Relaxed structures: Al0.3125Ga0.6875N/Al0.4375Ga0.5625N on GaN(0001)

Each layer is strained to the substrate's lattice, and an alloy is one quasirandom cell.

A superlattice of the two layers (Al18Ga30N48), relaxed in r2SCAN:
96
Lattice="6.364 0 0 -3.182 5.5114 0 0 0 30.5109" pbc="T T T"
N 3.216 1.813 0.603
N -1.587 4.593 0.636
N -0.031 1.816 0.652
N 1.59 4.629 0.66
Al 4.77 0.922 1.246
Ga 3.183 3.664 1.245
Ga 1.596 0.923 1.256
Ga 0.002 3.668 1.264
N 1.56 0.939 3.217
N 4.806 0.941 3.155
N 0 3.633 3.218
N 3.183 3.67 3.196
Al -0.006 1.833 3.803
Ga 3.189 1.831 3.817
Ga -1.589 4.593 3.819
Ga 1.59 4.601 3.805
N -0.003 1.836 5.705
N 3.184 1.835 5.776
N -1.59 4.591 5.773
N 1.589 4.594 5.761
Ga 1.58 0.923 6.387
Ga 4.782 0.919 6.389
Ga 0.002 3.664 6.392
Ga 3.179 3.677 6.397
N 1.552 0.903 8.35
N 4.812 0.898 8.344
N 0.002 3.67 8.367
N 3.178 3.714 8.359
Al -0.004 1.837 8.934
Ga 3.184 1.833 8.936
Al -1.589 4.593 8.918
Al 1.587 4.596 8.933
N -0.038 1.818 10.827
N -1.588 4.596 10.807
N 1.586 4.637 10.832
N 3.216 1.814 10.889
Ga 3.181 3.683 11.45
Ga 1.58 0.917 11.465
Al 4.781 0.917 11.465
Ga -0.002 3.672 11.458
N 1.552 0.937 13.421
N 4.813 0.938 13.372
N -0.002 3.635 13.419
N 3.184 3.68 13.396
Al -0.004 1.836 14.018
Ga 3.186 1.835 14.006
Ga -1.591 4.595 14.033
Ga 1.591 4.599 14.017
N 0.032 1.855 15.921
N 3.149 1.857 15.961
N -1.593 4.594 15.997
N 1.592 4.557 15.973
Al 1.59 0.924 16.537
Al -0.001 3.67 16.53
Al 3.182 3.671 16.546
Ga 4.773 0.923 16.55
N 1.627 0.941 18.436
N 3.18 3.632 18.438
N 0 3.674 18.418
N 4.737 0.938 18.502
Ga 0.008 1.84 19.068
Al 3.173 1.843 19.073
Ga -1.593 4.593 19.058
Ga 1.592 4.583 19.076
N 0.003 1.841 21.012
N 3.175 1.879 20.98
N -1.625 4.575 21.016
N 1.621 4.569 21.037
Ga 1.594 0.917 21.631
Ga 4.766 0.924 21.618
Ga -0.007 3.677 21.643
Al 3.185 3.671 21.617
N 3.223 3.695 23.514
N 1.558 0.896 23.593
N 4.807 0.941 23.576
N -0.038 3.656 23.604
Al 0.005 1.838 24.172
Ga 3.18 1.846 24.165
Al -1.597 4.591 24.174
Ga 1.601 4.587 24.163
N 0.038 1.855 26.067
N 3.148 1.862 26.112
N -1.597 4.592 26.084
N 1.599 4.552 26.117
Al 1.59 0.917 26.672
Ga 4.777 0.923 26.681
Al -0.003 3.671 26.66
Al 3.188 3.674 26.691
N 1.627 0.939 28.572
N 4.74 0.939 28.627
N 3.184 3.632 28.586
N 0.001 3.671 28.551
Ga 0.005 1.837 29.209
Al 3.179 1.836 29.206
Ga -1.588 4.593 29.196
Ga 1.59 4.588 29.211
